Relaxed surfaces of AgNdSe2 (P-421m)

Miller indices refer to the conventional cell with roughly a = 6.9 Å, c = 4.5 Å. A slab's termination, or an adsorbate's site, needn't be the most stable one. Unless it was free, the lattice is the bulk crystal's, which may come from another functional.

A (001) slab (4 Ag, 4 Nd and 8 Se atoms), relaxed in PBEsol with the first 6 atoms held:
16
Lattice="6.7578 0 0 0 6.7578 0 0 0 22.4538" pbc="T T F"
Nd 0 3.379 9.897
Se 2.01 1.369 10.257
Se 4.748 5.389 10.257
Se 5.389 2.01 12.197
Se 1.369 4.748 12.197
Nd 3.379 0 12.557
Se 5.356 1.977 7.756
Se 1.401 4.78 7.756
Nd 3.379 0 8.313
Ag 0 0 8.952
Ag 3.379 3.379 8.952
Ag 0 0 13.502
Ag 3.379 3.379 13.502
Nd 0 3.379 14.14
Se 1.977 1.401 14.697
Se 4.78 5.356 14.697

A (001) slab with H added as an adsorbate (4 Ag, 1 H, 4 Nd and 8 Se atoms), relaxed in PBEsol with the first 8 atoms held:
17
Lattice="6.7578 0 0 0 6.7578 0 0 0 22.4538" pbc="T T F"
Se 5.356 1.977 6.506
Se 1.401 4.78 6.506
Nd 3.379 0 7.063
Ag 0 0 7.702
Ag 3.379 3.379 7.702
Nd 0 3.379 8.647
Se 2.01 1.369 9.007
Se 4.748 5.389 9.007
Se 1.73 4.708 10.553
Se 5.368 2.12 11.103
Nd 3.159 0.191 11.599
Ag 3.502 3.631 12.269
Ag 6.693 0.469 12.602
Nd 0.168 3.901 12.707
H 1.165 6.049 12.926
Se 4.751 5.577 13.546
Se 1.99 1.949 13.655

A (001) slab with H added as an adsorbate (4 Ag, 1 H, 4 Nd and 8 Se atoms, net moment 1 μB), relaxed in PBEsol with the first 8 atoms held:
17
Lattice="6.7578 0 0 0 6.7578 0 0 0 22.4538" pbc="T T F"
Se 5.356 1.977 6.506
Se 1.401 4.78 6.506
Nd 3.379 0 7.063
Ag 0 0 7.702
Ag 3.379 3.379 7.702
Nd 0 3.379 8.647
Se 2.01 1.369 9.007
Se 4.748 5.389 9.007
Se 5.325 2.002 10.885
Se 1.29 4.899 10.877
Nd 3.404 6.722 11.478
Ag 3.293 3.411 12.044
Ag 0.076 0.152 12.147
Nd 6.652 3.502 12.812
Se 1.911 1.58 13.434
Se 5.034 5.742 13.83
H 5.652 6.713 14.82

A (001) slab with H added as an adsorbate (4 Ag, 1 H, 4 Nd and 8 Se atoms), relaxed in PBEsol with the first 8 atoms held:
17
Lattice="6.7578 0 0 0 6.7578 0 0 0 22.4538" pbc="T T F"
Se 5.356 1.977 6.506
Se 1.401 4.78 6.506
Nd 3.379 0 7.063
Ag 0 0 7.702
Ag 3.379 3.379 7.702
Nd 0 3.379 8.647
Se 2.01 1.369 9.007
Se 4.748 5.389 9.007
Se 5.349 2.003 10.936
Se 1.376 4.785 10.937
Nd 3.377 0.002 11.378
Ag 0.015 0.05 12.18
Ag 3.329 3.363 12.184
Nd 6.719 3.416 12.872
Se 1.912 1.464 13.478
Se 4.728 5.397 13.696
H 4.398 5.698 15.159

A (001) slab (4 Ag, 4 Nd and 8 Se atoms), relaxed in PBEsol with the first 8 atoms held:
16
Lattice="6.7578 0 0 0 6.7578 0 0 0 22.4538" pbc="T T F"
Se 5.356 1.977 6.506
Se 1.401 4.78 6.506
Nd 3.379 0 7.063
Ag 0 0 7.702
Ag 3.379 3.379 7.702
Nd 0 3.379 8.647
Se 2.01 1.369 9.007
Se 4.748 5.389 9.007
Se 5.356 1.972 10.909
Se 1.412 4.784 10.905
Nd 3.382 0.001 11.481
Ag 3.385 3.378 12.257
Ag 0.006 6.756 12.253
Nd 0.005 3.379 12.817
Se 1.947 1.435 13.513
Se 4.819 5.322 13.511
